Relaxed crystal structures

Cu2Mg3O5 (C2/m), relaxed in r2SCAN+U:
{"group": "C2/m", "cell": {"a": 4.227, "b": 18.808, "c": 2.941, "beta": 119.76}, "sites": [["Cu", "4g", 0, 0.3993, 0], ["Mg", "2a", 0, 0, 0], ["Mg", "4g", 0, 0.1926, 0], ["O", "2b", 0, 0.5, 0], ["O", "4g", 0, 0.2987, 0], ["O", "4h", 0, 0.0998, 0.5]]}

Ba3Fe2O5 (Immm), relaxed in r2SCAN+U:
{"group": "Immm", "cell": {"a": 3.818, "b": 4.109, "c": 21.477}, "sites": [["Ba", "2a", 0, 0, 0], ["Ba", "4i", 0, 0, 0.1857], ["Fe", "4i", 0, 0, 0.4058], ["O", "2c", 0.5, 0.5, 0], ["O", "4i", 0, 0, 0.313], ["O", "4j", 0.5, 0, 0.0945]]}
